Relaxed crystal structures

LuCuAs2 (P4/nmm), relaxed in r2SCAN:
{"group": "P4/nmm", "origin": 2, "cell": {"a": 3.834, "c": 9.738}, "sites": [["Lu", "2c", 0.25, 0.25, 0.2661], ["Cu", "2a", 0.75, 0.25, 0], ["As", "2b", 0.75, 0.25, 0.5], ["As", "2c", 0.25, 0.25, 0.8363]]}

ZrCuSiP (P4/nmm), relaxed in r2SCAN:
{"group": "P4/nmm", "origin": 2, "cell": {"a": 3.578, "c": 9.51}, "sites": [["Zr", "2c", 0.25, 0.25, 0.2713], ["Cu", "2a", 0.75, 0.25, 0], ["Si", "2b", 0.75, 0.25, 0.5], ["P", "2c", 0.25, 0.25, 0.831]]}

HfCuSi2 (P4/nmm), relaxed in r2SCAN:
{"group": "P4/nmm", "origin": 2, "cell": {"a": 3.661, "c": 8.992}, "sites": [["Hf", "2c", 0.25, 0.25, 0.2662], ["Cu", "2a", 0.75, 0.25, 0], ["Si", "2b", 0.75, 0.25, 0.5], ["Si", "2c", 0.25, 0.25, 0.8298]]}

TiCuSi2 (P4/nmm), relaxed in r2SCAN:
{"group": "P4/nmm", "origin": 2, "cell": {"a": 3.572, "c": 8.518}, "sites": [["Ti", "2c", 0.25, 0.25, 0.2687], ["Cu", "2a", 0.75, 0.25, 0], ["Si", "2b", 0.75, 0.25, 0.5], ["Si", "2c", 0.25, 0.25, 0.8127]]}

TiCuSiP (P4/nmm), relaxed in r2SCAN:
{"group": "P4/nmm", "origin": 2, "cell": {"a": 3.47, "c": 9.049}, "sites": [["Ti", "2c", 0.25, 0.25, 0.2762], ["Cu", "2a", 0.75, 0.25, 0], ["Si", "2b", 0.75, 0.25, 0.5], ["P", "2c", 0.25, 0.25, 0.8175]]}

VCuSi2 (P4/nmm), relaxed in r2SCAN:
{"group": "P4/nmm", "origin": 2, "cell": {"a": 3.472, "c": 8.308}, "sites": [["V", "2c", 0.25, 0.25, 0.2785], ["Cu", "2a", 0.75, 0.25, 0], ["Si", "2b", 0.75, 0.25, 0.5], ["Si", "2c", 0.25, 0.25, 0.802]]}

NbCuSi2 (P4/nmm), relaxed in r2SCAN:
{"group": "P4/nmm", "origin": 2, "cell": {"a": 3.575, "c": 8.738}, "sites": [["Nb", "2c", 0.25, 0.25, 0.2736], ["Cu", "2a", 0.75, 0.25, 0], ["Si", "2b", 0.75, 0.25, 0.5], ["Si", "2c", 0.25, 0.25, 0.8171]]}

CrCuAlSi (P4/nmm), relaxed in r2SCAN:
{"group": "P4/nmm", "origin": 2, "cell": {"a": 3.474, "c": 8.236}, "sites": [["Cr", "2c", 0.25, 0.25, 0.2911], ["Cu", "2a", 0.75, 0.25, 0], ["Si", "2b", 0.75, 0.25, 0.5], ["Al", "2c", 0.25, 0.25, 0.7879]]}

ScCuSi2 (P4/nmm), relaxed in r2SCAN:
{"group": "P4/nmm", "origin": 2, "cell": {"a": 3.752, "c": 8.814}, "sites": [["Sc", "2c", 0.25, 0.25, 0.2571], ["Cu", "2a", 0.75, 0.25, 0], ["Si", "2b", 0.75, 0.25, 0.5], ["Si", "2c", 0.25, 0.25, 0.8343]]}
